Relaxed structures from a DFT study of gaseous AuMe3(PMe3); name: trimethyl(trimethylphosphine)gold

They can include metastable forms and fragments. An ion may have rearranged or come apart. Learned potentials proposed many of the starting structures.

The neutral form of AuMe3(PMe3) (1 Au, 6 C, 18 H and 1 P atoms, singlet), relaxed in ωB97X-D3(BJ):
26
pbc="F F F"
Au 0.248 0.948 -0.646
C -1.141 2.051 0.502
H -1.631 1.507 1.328
H -1.939 2.432 -0.157
H -0.637 2.928 0.942
C 0.628 2.666 -1.728
H 0.02 3.517 -1.39
H 0.423 2.475 -2.794
H 1.695 2.924 -1.632
C 1.653 -0.052 -1.856
H 2.486 -0.458 -1.254
H 1.195 -0.902 -2.392
H 2.089 0.618 -2.612
C 0.651 -2.488 0.162
P -0.212 -0.955 0.604
C -1.962 -1.429 0.564
C 0.162 -0.75 2.367
H 1.736 -2.329 0.23
H 0.357 -3.314 0.828
H 0.413 -2.753 -0.878
H -2.241 -1.677 -0.471
H -2.575 -0.577 0.89
H -2.157 -2.296 1.212
H -0.12 -1.645 2.943
H -0.381 0.124 2.752
H 1.24 -0.565 2.485

The cation of AuMe3(PMe3) (1 Au, 6 C, 18 H and 1 P atoms, charge +1, doublet), relaxed in ωB97X-D3(BJ):
26
pbc="F F F"
Au 0.307 0.962 -0.601
C -1.032 2.204 0.531
H -1.873 1.561 0.816
H -1.33 3.055 -0.089
H -0.375 2.482 1.368
C 0.701 2.635 -1.741
H 0.819 3.51 -1.085
H -0.121 2.821 -2.449
H 1.636 2.487 -2.302
C 0.885 -0.194 -2.322
H 1.935 -0.401 -2.067
H 0.24 -1.08 -2.32
H 0.767 0.427 -3.214
C -0.123 -0.595 2.53
P -0.074 -0.964 0.76
C 1.198 -2.237 0.576
C -1.643 -1.781 0.386
H -0.93 0.12 2.746
H -0.298 -1.515 3.108
H 0.834 -0.151 2.843
H 2.179 -1.824 0.854
H 1.243 -2.581 -0.467
H 0.974 -3.097 1.225
H -1.784 -2.661 1.031
H -1.657 -2.101 -0.666
H -2.477 -1.081 0.547

The anion of AuMe3(PMe3) (1 Au, 6 C, 18 H and 1 P atoms, charge -1, doublet), relaxed in ωB97X-D3(BJ):
26
pbc="F F F"
Au 0.854 1.084 -1.118
C 2.525 -0.177 -1.434
H 3.36 0.395 -1.886
H 2.911 -0.605 -0.488
H 2.317 -1.026 -2.114
C -0.868 2.31 -1.027
H -0.583 3.38 -1.087
H -1.593 2.125 -1.844
H -1.417 2.184 -0.074
C 1.668 1.824 0.835
H 2.579 2.389 0.582
H 1.917 0.946 1.452
H 0.921 2.467 1.326
C 0.058 -2.437 0.427
P -1.641 -1.96 0.942
C -1.259 -0.416 1.862
C -2.249 -1.239 -0.636
H 0.582 -1.604 -0.067
H 0.007 -3.292 -0.266
H 0.634 -2.753 1.311
H -0.74 -0.667 2.8
H -2.197 0.1 2.119
H -0.627 0.262 1.268
H -2.398 -2.044 -1.373
H -1.54 -0.499 -1.042
H -3.221 -0.748 -0.466
